Relaxed structures from a DFT study of CH3I adsorbed on Si-terminated TaSi2(10-12)

They can include metastable forms and reference structures, such as a clean host or a free molecule. Learned potentials proposed many of the starting structures, and made any amorphous part.

A slab (CH3ISi60Ta27), relaxed in rev-vdW-DF2 with the first 45 atoms held:
92
Lattice="14.3049 0 0 -4.6427 10.6756 0 0 0 25" pbc="T T F"
Si 10.787 1.638 6
Si 6.519 2.264 6.038
Si -0.298 5.197 6
Si 9.74 5.822 6.038
Si 2.923 8.755 6
Si -1.344 9.381 6.038
Si 13.721 0.529 6.488
Si 2.636 4.087 6.488
Si 5.857 7.646 6.488
Ta 8.317 0.564 6.88
Si 4.068 1.101 6.86
Ta 11.538 4.123 6.88
Si 7.289 4.66 6.86
Ta 0.454 7.681 6.88
Si 10.509 8.218 6.86
Ta 0.257 3.004 7.31
Ta 3.478 6.563 7.31
Ta 6.698 10.121 7.31
Ta 1.67 0.107 7.74
Ta 4.891 3.665 7.74
Ta 8.112 7.224 7.74
Si 9.069 3.049 7.759
Si -2.015 6.607 7.759
Si 1.205 10.166 7.759
Si 12.182 1.921 8.132
Si 1.098 5.48 8.132
Si 4.319 9.038 8.132
Si 6.761 2.045 8.581
Si 2.493 2.671 8.62
Si 9.981 5.604 8.581
Si 5.714 6.229 8.62
Si -1.103 9.162 8.581
Si 8.935 9.788 8.62
Si 9.695 0.936 9.069
Si -1.389 4.494 9.069
Si 1.831 8.053 9.069
Si 0.042 1.508 9.442
Si 3.263 5.067 9.442
Si 6.483 8.625 9.442
Ta 4.291 0.971 9.461
Ta 7.512 4.53 9.461
Ta 10.733 8.088 9.461
Ta 10.536 3.411 9.891
Ta -0.548 6.97 9.891
Ta 2.672 10.528 9.891
Ta 11.95 0.513 10.303
Si 5.043 3.436 10.313
Ta 0.865 4.07 10.301
Si 8.286 7.003 10.335
Ta 4.078 7.636 10.296
Si -2.821 10.552 10.313
Si 8.18 2.327 10.696
Si 11.39 5.887 10.709
Si 0.312 9.443 10.693
Si 12.774 3.08 11.173
Si 5.897 5.992 11.188
Si 1.696 6.643 11.168
Si 4.909 10.207 11.175
Si 2.702 2.454 11.259
Si 9.137 9.555 11.262
Si 5.649 1.356 11.711
Si 8.858 4.925 11.745
Si -2.226 8.463 11.732
Ta 0.286 1.41 12.02
Ta 3.503 4.965 12.02
Ta 6.703 8.517 12.016
Si 10.399 1.919 12.202
Si -0.661 5.462 12.181
Si 2.539 9.039 12.202
Ta 3.327 0.225 12.388
Ta 6.54 3.782 12.393
Ta 9.755 7.345 12.478
Ta 7.91 0.914 12.839
Ta 11.137 4.459 12.842
Ta 0.057 8.029 12.834
Si 12.197 0.241 12.946
Si 1.132 3.816 12.945
Si 4.35 7.366 12.933
Si 4.16 2.665 13.24
Si 7.212 6.232 13.201
Si -3.689 9.831 13.219
Si 12.739 2.604 13.575
Si 8.877 3.288 13.621
Si 1.686 6.201 13.567
Si -2.137 6.815 13.598
Si 4.858 9.731 13.576
Si 1.008 10.43 13.615
I 9.377 6.921 15.507
H 7.154 8.446 15.551
H 8.59 9.445 16.029
C 8.046 8.508 16.183
H 7.828 8.316 17.237

A slab (CH3ISi60Ta27), relaxed in rev-vdW-DF2 with the first 45 atoms held:
92
Lattice="14.3049 0 0 -4.6427 10.6756 0 0 0 25" pbc="T T F"
Si 10.787 1.638 6
Si 6.519 2.264 6.038
Si -0.298 5.197 6
Si 9.74 5.822 6.038
Si 2.923 8.755 6
Si -1.344 9.381 6.038
Si 13.721 0.529 6.488
Si 2.636 4.087 6.488
Si 5.857 7.646 6.488
Ta 8.317 0.564 6.88
Si 4.068 1.101 6.86
Ta 11.538 4.123 6.88
Si 7.289 4.66 6.86
Ta 0.454 7.681 6.88
Si 10.509 8.218 6.86
Ta 0.257 3.004 7.31
Ta 3.478 6.563 7.31
Ta 6.698 10.121 7.31
Ta 1.67 0.107 7.74
Ta 4.891 3.665 7.74
Ta 8.112 7.224 7.74
Si 9.069 3.049 7.759
Si -2.015 6.607 7.759
Si 1.205 10.166 7.759
Si 12.182 1.921 8.132
Si 1.098 5.48 8.132
Si 4.319 9.038 8.132
Si 6.761 2.045 8.581
Si 2.493 2.671 8.62
Si 9.981 5.604 8.581
Si 5.714 6.229 8.62
Si -1.103 9.162 8.581
Si 8.935 9.788 8.62
Si 9.695 0.936 9.069
Si -1.389 4.494 9.069
Si 1.831 8.053 9.069
Si 0.042 1.508 9.442
Si 3.263 5.067 9.442
Si 6.483 8.625 9.442
Ta 4.291 0.971 9.461
Ta 7.512 4.53 9.461
Ta 10.733 8.088 9.461
Ta 10.536 3.411 9.891
Ta -0.548 6.97 9.891
Ta 2.672 10.528 9.891
Ta 11.947 0.519 10.306
Si 5.047 3.443 10.309
Ta 0.865 4.075 10.303
Si 8.267 7.012 10.307
Ta 4.085 7.635 10.304
Si -2.82 10.56 10.307
Si 8.182 2.323 10.726
Si 11.4 5.886 10.693
Si 0.315 9.443 10.695
Si 12.777 3.084 11.173
Si 5.93 6.021 11.243
Si 1.695 6.64 11.174
Si 4.911 10.218 11.185
Si 2.704 2.465 11.254
Si 9.149 9.584 11.257
Si 5.67 1.364 11.716
Si 8.884 4.941 11.678
Si -2.216 8.482 11.716
Ta 0.291 1.414 12.023
Ta 3.513 4.969 12.023
Ta 6.737 8.526 12.016
Si 10.398 1.935 12.234
Si -0.68 5.483 12.206
Si 2.55 9.037 12.212
Ta 3.323 0.236 12.371
Ta 6.549 3.806 12.385
Ta 9.767 7.358 12.383
Ta 11.138 4.483 12.843
Ta 0.048 8.022 12.837
Si 12.22 0.27 12.944
Ta 7.928 0.917 12.926
Si 1.135 3.817 12.944
Si 4.361 7.336 12.947
Si 4.165 2.667 13.232
Si 7.371 6.235 13.232
Si -3.716 9.787 13.243
Si 12.769 2.654 13.575
Si 8.859 3.412 13.59
Si 1.66 6.185 13.575
Si -2.221 6.873 13.62
Si 4.91 9.665 13.552
Si 0.957 10.398 13.566
I 8.205 1.019 15.897
H 6.875 3.356 16.123
H 5.718 1.975 16.323
C 6.681 2.401 16.622
H 6.797 2.462 17.707

A slab (CH3ISi60Ta27), relaxed in rev-vdW-DF2 with the first 45 atoms held:
92
Lattice="14.3049 0 0 -4.6427 10.6756 0 0 0 25" pbc="T T F"
Si 10.787 1.638 6
Si 6.519 2.264 6.038
Si -0.298 5.197 6
Si 9.74 5.822 6.038
Si 2.923 8.755 6
Si -1.344 9.381 6.038
Si 13.721 0.529 6.488
Si 2.636 4.087 6.488
Si 5.857 7.646 6.488
Ta 8.317 0.564 6.88
Si 4.068 1.101 6.86
Ta 11.538 4.123 6.88
Si 7.289 4.66 6.86
Ta 0.454 7.681 6.88
Si 10.509 8.218 6.86
Ta 0.257 3.004 7.31
Ta 3.478 6.563 7.31
Ta 6.698 10.121 7.31
Ta 1.67 0.107 7.74
Ta 4.891 3.665 7.74
Ta 8.112 7.224 7.74
Si 9.069 3.049 7.759
Si -2.015 6.607 7.759
Si 1.205 10.166 7.759
Si 12.182 1.921 8.132
Si 1.098 5.48 8.132
Si 4.319 9.038 8.132
Si 6.761 2.045 8.581
Si 2.493 2.671 8.62
Si 9.981 5.604 8.581
Si 5.714 6.229 8.62
Si -1.103 9.162 8.581
Si 8.935 9.788 8.62
Si 9.695 0.936 9.069
Si -1.389 4.494 9.069
Si 1.831 8.053 9.069
Si 0.042 1.508 9.442
Si 3.263 5.067 9.442
Si 6.483 8.625 9.442
Ta 4.291 0.971 9.461
Ta 7.512 4.53 9.461
Ta 10.733 8.088 9.461
Ta 10.536 3.411 9.891
Ta -0.548 6.97 9.891
Ta 2.672 10.528 9.891
Ta 11.951 0.512 10.303
Si 5.043 3.438 10.31
Ta 0.864 4.071 10.3
Si 8.283 7.005 10.337
Ta 4.081 7.634 10.298
Si -2.822 10.554 10.314
Si 8.178 2.326 10.695
Si 11.39 5.89 10.706
Si 0.314 9.441 10.694
Si 12.771 3.084 11.173
Si 5.907 5.997 11.203
Si 1.696 6.642 11.167
Si 4.907 10.207 11.175
Si 2.702 2.456 11.258
Si 9.133 9.556 11.276
Si 5.653 1.357 11.709
Si 8.862 4.926 11.738
Si -2.228 8.458 11.742
Ta 0.282 1.419 12.016
Ta 3.507 4.965 12.019
Ta 6.702 8.522 12.014
Si 10.397 1.918 12.202
Si -0.66 5.461 12.179
Si 2.541 9.037 12.204
Ta 3.335 0.227 12.385
Ta 6.541 3.782 12.384
Ta 9.752 7.344 12.491
Ta 7.91 0.914 12.84
Ta 11.136 4.461 12.837
Ta 0.055 8.025 12.837
Si 1.136 3.817 12.944
Si 4.351 7.372 12.938
Si 12.189 0.242 12.951
Si 4.163 2.666 13.238
Si 7.246 6.225 13.208
Si -3.664 9.87 13.208
Si 12.732 2.6 13.574
Si 8.877 3.297 13.618
Si 1.687 6.197 13.568
Si -2.142 6.796 13.606
Si 4.871 9.741 13.577
Si 1.01 10.428 13.616
I 9.435 7.862 15.474
H 9.24 5.272 16.253
H 7.589 6.019 16.308
C 8.642 6.129 16.582
H 8.779 6.358 17.642

A slab (CH3ISi60Ta27), relaxed in rev-vdW-DF2 with the first 45 atoms held:
92
Lattice="14.3049 0 0 -4.6427 10.6756 0 0 0 25" pbc="T T F"
Si 10.787 1.638 6
Si 6.519 2.264 6.038
Si -0.298 5.197 6
Si 9.74 5.822 6.038
Si 2.923 8.755 6
Si -1.344 9.381 6.038
Si 13.721 0.529 6.488
Si 2.636 4.087 6.488
Si 5.857 7.646 6.488
Ta 8.317 0.564 6.88
Si 4.068 1.101 6.86
Ta 11.538 4.123 6.88
Si 7.289 4.66 6.86
Ta 0.454 7.681 6.88
Si 10.509 8.218 6.86
Ta 0.257 3.004 7.31
Ta 3.478 6.563 7.31
Ta 6.698 10.121 7.31
Ta 1.67 0.107 7.74
Ta 4.891 3.665 7.74
Ta 8.112 7.224 7.74
Si 9.069 3.049 7.759
Si -2.015 6.607 7.759
Si 1.205 10.166 7.759
Si 12.182 1.921 8.132
Si 1.098 5.48 8.132
Si 4.319 9.038 8.132
Si 6.761 2.045 8.581
Si 2.493 2.671 8.62
Si 9.981 5.604 8.581
Si 5.714 6.229 8.62
Si -1.103 9.162 8.581
Si 8.935 9.788 8.62
Si 9.695 0.936 9.069
Si -1.389 4.494 9.069
Si 1.831 8.053 9.069
Si 0.042 1.508 9.442
Si 3.263 5.067 9.442
Si 6.483 8.625 9.442
Ta 4.291 0.971 9.461
Ta 7.512 4.53 9.461
Ta 10.733 8.088 9.461
Ta 10.536 3.411 9.891
Ta -0.548 6.97 9.891
Ta 2.672 10.528 9.891
Ta 11.949 0.516 10.303
Si 5.048 3.452 10.306
Ta 0.865 4.078 10.304
Si 8.263 7.001 10.305
Ta 4.083 7.637 10.306
Si -2.816 10.561 10.307
Si 8.18 2.329 10.692
Si 11.399 5.882 10.695
Si 0.318 9.44 10.726
Si 2.703 2.465 11.248
Si 12.78 3.081 11.174
Si 1.689 6.653 11.172
Si 4.915 10.201 11.17
Si 5.927 6.025 11.255
Si 9.145 9.583 11.25
Si 5.662 1.382 11.681
Si 8.868 4.923 11.716
Si -2.192 8.482 11.717
Ta 0.292 1.411 12.023
Ta 3.516 4.967 12.013
Ta 6.733 8.532 12.024
Si 10.405 1.921 12.206
Si -0.669 5.479 12.219
Si 2.538 9.049 12.231
Ta 3.326 0.25 12.377
Ta 6.547 3.799 12.38
Ta 9.759 7.356 12.368
Ta 7.914 0.92 12.837
Ta 11.131 4.458 12.836
Si 12.222 0.257 12.946
Si 1.142 3.791 12.949
Si 4.362 7.384 12.944
Ta 0.066 8.036 12.938
Si 4.155 2.673 13.23
Si 7.369 6.228 13.241
Si -3.703 9.791 13.229
Si 1.721 6.151 13.541
Si 12.746 2.625 13.575
Si 8.862 3.312 13.617
Si -2.287 6.829 13.561
Si 4.903 9.77 13.573
Si 0.995 10.519 13.591
I -0.3 8.119 15.87
H 2.349 7.935 16.373
H 1.858 9.68 16.426
C 1.629 8.664 16.76
H 1.507 8.596 17.845

A slab (CH3ISi60Ta27), relaxed in rev-vdW-DF2 with the first 45 atoms held:
92
Lattice="14.3049 0 0 -4.6427 10.6756 0 0 0 25" pbc="T T F"
Si 10.787 1.638 6
Si 6.519 2.264 6.038
Si -0.298 5.197 6
Si 9.74 5.822 6.038
Si 2.923 8.755 6
Si -1.344 9.381 6.038
Si 13.721 0.529 6.488
Si 2.636 4.087 6.488
Si 5.857 7.646 6.488
Ta 8.317 0.564 6.88
Si 4.068 1.101 6.86
Ta 11.538 4.123 6.88
Si 7.289 4.66 6.86
Ta 0.454 7.681 6.88
Si 10.509 8.218 6.86
Ta 0.257 3.004 7.31
Ta 3.478 6.563 7.31
Ta 6.698 10.121 7.31
Ta 1.67 0.107 7.74
Ta 4.891 3.665 7.74
Ta 8.112 7.224 7.74
Si 9.069 3.049 7.759
Si -2.015 6.607 7.759
Si 1.205 10.166 7.759
Si 12.182 1.921 8.132
Si 1.098 5.48 8.132
Si 4.319 9.038 8.132
Si 6.761 2.045 8.581
Si 2.493 2.671 8.62
Si 9.981 5.604 8.581
Si 5.714 6.229 8.62
Si -1.103 9.162 8.581
Si 8.935 9.788 8.62
Si 9.695 0.936 9.069
Si -1.389 4.494 9.069
Si 1.831 8.053 9.069
Si 0.042 1.508 9.442
Si 3.263 5.067 9.442
Si 6.483 8.625 9.442
Ta 4.291 0.971 9.461
Ta 7.512 4.53 9.461
Ta 10.733 8.088 9.461
Ta 10.536 3.411 9.891
Ta -0.548 6.97 9.891
Ta 2.672 10.528 9.891
Ta 11.949 0.516 10.303
Si 5.048 3.453 10.306
Ta 0.865 4.078 10.304
Si 8.263 7.001 10.305
Ta 4.083 7.637 10.306
Si -2.816 10.561 10.307
Si 8.18 2.329 10.693
Si 11.399 5.882 10.695
Si 0.318 9.44 10.726
Si 2.703 2.465 11.247
Si 12.78 3.081 11.174
Si 1.689 6.653 11.173
Si 4.915 10.201 11.171
Si 5.928 6.025 11.254
Si 9.145 9.583 11.251
Si 5.663 1.382 11.68
Si 8.868 4.923 11.715
Si -2.191 8.482 11.717
Ta 0.292 1.41 12.023
Ta 3.516 4.967 12.013
Ta 6.734 8.532 12.023
Si 10.405 1.922 12.207
Si -0.67 5.479 12.218
Si 2.539 9.049 12.232
Ta 3.326 0.25 12.377
Ta 6.547 3.799 12.38
Ta 9.759 7.356 12.368
Ta 7.914 0.921 12.837
Ta 11.131 4.46 12.837
Si 12.221 0.258 12.946
Si 1.142 3.789 12.948
Si 4.362 7.383 12.943
Ta 0.066 8.036 12.938
Si 4.155 2.673 13.23
Si 7.369 6.228 13.241
Si -3.702 9.79 13.229
Si 1.717 6.146 13.54
Si 12.746 2.625 13.575
Si 8.863 3.312 13.617
Si -2.286 6.831 13.563
Si 4.903 9.769 13.573
Si 0.994 10.521 13.59
I -0.268 8.126 15.875
H 2.386 7.907 16.322
H 1.92 9.658 16.384
C 1.685 8.645 16.725
H 1.587 8.579 17.812
